Relaxed structures from a DFT study of a free-standing (011) film of 8 cation layers cut from polar orthorhombic (Pca21) HfO2; polar axis c, with 1 × (O replaced by 2 Cl) on each face per 37 Å² cell

They can include metastable forms, forms that only their symmetry keeps from distorting, and reference structures, such as a clean host or a free molecule. Many lattices were held, and may come from another functional. Learned potentials proposed many of the starting structures, and made any amorphous part.

A film (4 Cl, 16 Hf and 30 O atoms), relaxed in r2SCAN+rVV10:
50
Lattice="5.2247 0 0 0 7.1084 0 0 0 31.2" pbc="T T F"
Cl 0.499 6.708 6.985
Cl 3.488 4.555 8.729
O 4.213 1.636 9.223
O 1.526 1.697 9.24
Hf 0.271 0.047 9.286
Hf 0.298 3.251 9.649
O 0.906 5.193 9.726
Hf 2.917 1.594 10.831
O 4.03 6.791 10.825
O 1.429 0.086 11.137
Hf 2.45 5.357 11.149
O 4.409 3.037 11.277
O 1.748 3.315 11.281
O 3.785 5.114 12.747
O 1.208 5.34 12.832
Hf 5.068 6.982 12.825
O 3.37 1.112 12.872
Hf 0.17 3.538 13.012
O 0.767 1.587 13.342
O 4.084 3.3 14.533
Hf 2.822 5.214 14.648
Hf 2.498 1.711 14.678
O 1.508 3.584 14.66
O 4.56 6.451 14.73
O 1.871 6.899 15.069
O 3.826 1.463 16.286
O 1.224 1.794 16.445
Hf 5.12 3.39 16.407
O 3.421 4.738 16.526
Hf 0.211 7.051 16.578
O 0.83 5.086 16.854
O 1.659 7.055 18.12
Hf 2.834 1.617 18.161
O 4.489 2.968 18.23
Hf 2.451 5.17 18.297
O 4.212 6.881 18.275
O 1.793 3.247 18.708
O 3.758 4.922 19.924
O 1.114 5.302 20.049
O 3.663 1.569 20.076
Hf 5.149 3.163 20.23
Hf 4.854 6.818 20.268
O 0.924 1.237 20.533
Hf 2.487 4.929 21.594
O 3.344 6.81 21.646
O 1.263 3.327 21.776
Hf 2.514 1.684 21.873
O 3.788 3.334 21.852
Cl 0.694 6.179 22.853
Cl 2.678 1.538 24.215

A film (4 Cl, 16 Hf and 30 O atoms), relaxed in r2SCAN+rVV10:
50
Lattice="5.2247 0 0 0 7.1084 0 0 0 31.1" pbc="T T F"
Cl 0.564 6.794 6.985
Cl 3.627 4.617 8.538
O 1.558 1.675 9.213
O 4.282 1.589 9.313
Hf 0.371 7.094 9.316
Hf 0.32 3.266 9.575
O 1.066 5.148 9.642
Hf 2.931 1.571 10.806
O 4.169 6.702 10.904
O 4.262 3.4 11.134
Hf 2.569 5.189 11.13
O 1.609 7.088 11.112
O 1.675 3.225 11.224
O 1.08 5.182 12.722
O 3.562 1.409 12.779
Hf 5.135 6.909 12.85
Hf 0.082 3.378 12.946
O 3.675 5.162 12.905
O 0.881 1.541 13.155
Hf 2.554 1.539 14.599
O 4.155 3.312 14.631
O 1.586 3.421 14.579
Hf 2.675 5.15 14.685
O 1.574 6.826 14.741
O 4.208 6.882 14.683
O 1.026 1.612 16.358
O 3.617 1.558 16.417
Hf 5.151 3.288 16.415
O 1.016 5.018 16.521
O 3.673 5.127 16.469
Hf 0.048 6.899 16.5
O 1.722 6.898 17.945
O 4.152 3.277 18.195
Hf 2.52 5.061 18.154
Hf 2.693 1.53 18.251
O 4.266 7.03 18.321
O 1.522 3.257 18.377
O 0.928 5.214 19.876
O 0.994 1.351 19.988
Hf 0.034 3.249 19.97
O 3.565 5.039 19.966
O 3.659 1.737 20.196
Hf 4.897 6.867 20.294
O 1.538 3.291 21.458
Hf 2.283 5.173 21.525
Hf 2.233 1.345 21.784
O 3.546 6.85 21.788
O 1.045 6.763 21.887
Cl 4.202 3.821 22.561
Cl 2.039 1.646 24.115
